Relaxed crystal structures

Mn6FeGaN2 (Fm-3m), relaxed in r2SCAN:
{"group": "Fm-3m", "cell": {"a": 7.853}, "sites": [["Mn", "24d", 0, 0.25, 0.25], ["Fe", "4a", 0, 0, 0], ["Ga", "4b", 0.5, 0.5, 0.5], ["N", "8c", 0.25, 0.25, 0.25]]}
